Relaxed structures: RuRh5Al6

Films of RuRh5Al6 with (001) faces were cut to different thicknesses. Each has the bulk's composition, and bare surfaces. Indices refer to the conventional cell of the ordered crystal (Immm). On the cubic axes of the simpler crystal in which Ru and Rh aren't told apart, (001) is of the type {110}. The in-plane lattice was held at the bulk's, and all atoms relaxed.

RuRh5Al6 (Immm), relaxed in PBEsol:
{"group": "Immm", "cell": {"a": 4.199, "b": 5.947, "c": 12.587}, "sites": [["Al", "4h", 0, 0.2535, 0.5], ["Al", "8l", 0, 0.2482, 0.1653], ["Rh", "2d", 0, 0.5, 0], ["Rh", "4i", 0, 0, 0.3334], ["Rh", "4j", 0, 0.5, 0.3309], ["Ru", "2a", 0, 0, 0]]}

RuRh5Al6 (Immm), relaxed in r2SCAN+D3(BJ)-ATM:
{"group": "Immm", "cell": {"a": 4.196, "b": 5.943, "c": 12.578}, "sites": [["Al", "4h", 0, 0.2536, 0.5], ["Al", "8l", 0, 0.2482, 0.1652], ["Rh", "2d", 0, 0.5, 0], ["Rh", "4i", 0, 0, 0.3334], ["Rh", "4j", 0, 0.5, 0.3309], ["Ru", "2a", 0, 0, 0]]}

The (001) surface of RuRh5Al6 (Immm), 6.3 Å film, relaxed in r2SCAN:
12
Lattice="5.9588 0 0 0 4.2066 0 0 0 17.2581" pbc="T T F"
Al 1.499 2.103 6.536
Al 4.46 2.103 6.536
Rh 0 0 6.603
Rh 2.979 0 6.575
Al 1.502 0 8.629
Al 4.457 0 8.629
Rh 0 2.103 8.629
Ru 2.979 2.103 8.629
Rh 0 0 10.655
Rh 2.979 0 10.683
Al 1.499 2.103 10.722
Al 4.46 2.103 10.722

The (001) surface of RuRh5Al6 (Immm), 6.3 Å film, relaxed in PBEsol:
12
Lattice="5.9469 0 0 0 4.1989 0 0 0 17.2581" pbc="T T F"
Al 1.495 2.099 6.527
Al 4.452 2.099 6.527
Rh 0 0 6.611
Rh 2.973 0 6.584
Al 1.498 0 8.629
Al 4.449 0 8.629
Rh 0 2.099 8.629
Ru 2.973 2.099 8.629
Rh 0 0 10.647
Rh 2.973 0 10.674
Al 1.495 2.099 10.731
Al 4.452 2.099 10.731

The (001) surface of RuRh5Al6 (Immm), 6.3 Å film, relaxed in r2SCAN+D3(BJ)-ATM:
12
Lattice="5.9432 0 0 0 4.1956 0 0 0 17.2581" pbc="T T F"
Al 1.495 2.098 6.537
Al 4.448 2.098 6.537
Rh 0 0 6.605
Rh 2.972 0 6.577
Al 1.498 0 8.629
Al 4.445 0 8.629
Rh 0 2.098 8.629
Ru 2.972 2.098 8.629
Rh 0 0 10.654
Rh 2.972 0 10.682
Al 1.495 2.098 10.721
Al 4.448 2.098 10.721

The (001) surface of RuRh5Al6 (Immm), 12.6 Å film, relaxed in r2SCAN:
24
Lattice="5.9588 0 0 0 4.2066 0 0 0 23.5519" pbc="T T F"
Al 1.493 2.103 6.512
Al 4.466 2.103 6.512
Rh 0 0 6.602
Rh 2.979 0 6.565
Al 1.508 0 8.6
Al 4.451 0 8.6
Ru 2.979 2.103 8.65
Rh 0 2.103 8.661
Rh 0 0 10.725
Al 1.503 2.103 10.709
Al 4.456 2.103 10.709
Rh 2.979 0 10.753
Al 1.477 0 12.843
Al 4.482 0 12.843
Rh 0 2.103 12.799
Rh 2.979 2.103 12.827
Ru 0 0 14.902
Rh 2.979 0 14.891
Al 1.471 2.103 14.952
Al 4.487 2.103 14.952
Rh 2.979 2.103 16.95
Al 1.487 0 17.04
Al 4.472 0 17.04
Rh 0 2.103 16.987

The (001) surface of RuRh5Al6 (Immm), 12.6 Å film, relaxed in PBEsol:
24
Lattice="5.9469 0 0 0 4.1989 0 0 0 23.5519" pbc="T T F"
Al 1.488 2.099 6.502
Al 4.459 2.099 6.502
Rh 0 0 6.618
Rh 2.973 0 6.582
Al 1.504 0 8.612
Al 4.443 0 8.612
Rh 0 2.099 8.665
Ru 2.973 2.099 8.651
Rh 0 0 10.73
Al 1.499 2.099 10.707
Al 4.448 2.099 10.707
Rh 2.973 0 10.757
Al 1.474 0 12.845
Al 4.473 0 12.845
Rh 0 2.099 12.795
Rh 2.973 2.099 12.822
Ru 0 0 14.901
Rh 2.973 0 14.887
Al 1.47 2.099 14.94
Al 4.477 2.099 14.94
Rh 2.973 2.099 16.934
Al 1.485 0 17.05
Al 4.462 0 17.05
Rh 0 2.099 16.97

The (001) surface of RuRh5Al6 (Immm), 12.6 Å film, relaxed in r2SCAN+D3(BJ)-ATM:
24
Lattice="5.9432 0 0 0 4.1956 0 0 0 23.5519" pbc="T T F"
Al 1.489 2.098 6.521
Al 4.454 2.098 6.521
Rh 0 0 6.612
Rh 2.972 0 6.575
Al 1.504 0 8.608
Al 4.439 0 8.608
Rh 0 2.098 8.668
Ru 2.972 2.098 8.657
Rh 0 0 10.728
Al 1.499 2.098 10.712
Al 4.444 2.098 10.712
Rh 2.972 0 10.756
Al 1.473 0 12.84
Al 4.47 0 12.84
Rh 0 2.098 12.796
Rh 2.972 2.098 12.824
Ru 0 0 14.895
Rh 2.972 0 14.883
Al 1.468 2.098 14.943
Al 4.476 2.098 14.943
Rh 2.972 2.098 16.94
Al 1.483 0 17.031
Al 4.46 0 17.031
Rh 0 2.098 16.977

The (001) surface of RuRh5Al6 (Immm), 18.9 Å film, relaxed in r2SCAN:
36
Lattice="5.9588 0 0 0 4.2066 0 0 0 29.8458" pbc="T T F"
Al 1.496 2.103 6.509
Al 4.463 2.103 6.509
Rh 0 0 6.599
Rh 2.979 0 6.566
Al 1.508 0 8.598
Al 4.451 0 8.598
Ru 2.979 2.103 8.647
Rh 0 2.103 8.654
Rh 0 0 10.726
Al 1.502 2.103 10.698
Al 4.457 2.103 10.698
Rh 2.979 0 10.757
Al 1.478 0 12.836
Al 4.481 0 12.836
Rh 0 2.103 12.794
Rh 2.979 2.103 12.828
Ru 0 0 14.923
Rh 2.979 0 14.923
Al 1.466 2.103 14.923
Al 4.493 2.103 14.923
Al 1.478 0 17.009
Al 4.481 0 17.009
Rh 2.979 2.103 17.018
Rh 0 2.103 17.051
Rh 0 0 19.12
Rh 2.979 0 19.089
Al 1.502 2.103 19.148
Al 4.457 2.103 19.148
Al 1.508 0 21.247
Al 4.451 0 21.247
Rh 0 2.103 21.192
Ru 2.979 2.103 21.199
Rh 0 0 23.247
Rh 2.979 0 23.28
Al 1.496 2.103 23.337
Al 4.463 2.103 23.337

The (001) surface of RuRh5Al6 (Immm), 18.9 Å film, relaxed in PBEsol:
36
Lattice="5.9469 0 0 0 4.1989 0 0 0 29.8458" pbc="T T F"
Al 1.491 2.099 6.507
Al 4.456 2.099 6.507
Rh 0 0 6.619
Rh 2.973 0 6.586
Al 1.504 0 8.614
Al 4.443 0 8.614
Rh 0 2.099 8.665
Ru 2.973 2.099 8.656
Rh 0 0 10.735
Al 1.499 2.099 10.704
Al 4.448 2.099 10.704
Rh 2.973 0 10.765
Al 1.475 0 12.839
Al 4.472 0 12.839
Rh 0 2.099 12.798
Rh 2.973 2.099 12.832
Ru 0 0 14.923
Rh 2.973 0 14.923
Al 1.464 2.099 14.923
Al 4.483 2.099 14.923
Al 1.475 0 17.006
Al 4.472 0 17.006
Rh 0 2.099 17.048
Rh 2.973 2.099 17.014
Rh 0 0 19.111
Rh 2.973 0 19.081
Al 1.499 2.099 19.142
Al 4.448 2.099 19.142
Al 1.504 0 21.232
Al 4.443 0 21.232
Rh 0 2.099 21.181
Ru 2.973 2.099 21.19
Rh 0 0 23.227
Rh 2.973 0 23.26
Al 1.491 2.099 23.339
Al 4.456 2.099 23.339

The (001) surface of RuRh5Al6 (Immm), 18.9 Å film, relaxed in r2SCAN+D3(BJ)-ATM:
36
Lattice="5.9432 0 0 0 4.1956 0 0 0 29.8458" pbc="T T F"
Al 1.491 2.098 6.525
Al 4.452 2.098 6.525
Rh 0 0 6.617
Rh 2.972 0 6.583
Al 1.504 0 8.615
Al 4.439 0 8.615
Rh 0 2.098 8.67
Ru 2.972 2.098 8.663
Rh 0 0 10.736
Al 1.498 2.098 10.709
Al 4.445 2.098 10.709
Rh 2.972 0 10.767
Al 1.474 0 12.841
Al 4.469 0 12.841
Rh 0 2.098 12.8
Rh 2.972 2.098 12.834
Ru 0 0 14.923
Rh 2.972 0 14.923
Al 1.462 2.098 14.923
Al 4.481 2.098 14.923
Al 1.474 0 17.004
Al 4.469 0 17.004
Rh 0 2.098 17.046
Rh 2.972 2.098 17.012
Rh 0 0 19.109
Rh 2.972 0 19.078
Al 1.498 2.098 19.137
Al 4.445 2.098 19.137
Al 1.504 0 21.231
Al 4.439 0 21.231
Rh 0 2.098 21.176
Ru 2.972 2.098 21.183
Rh 0 0 23.229
Rh 2.972 0 23.262
Al 1.491 2.098 23.32
Al 4.452 2.098 23.32
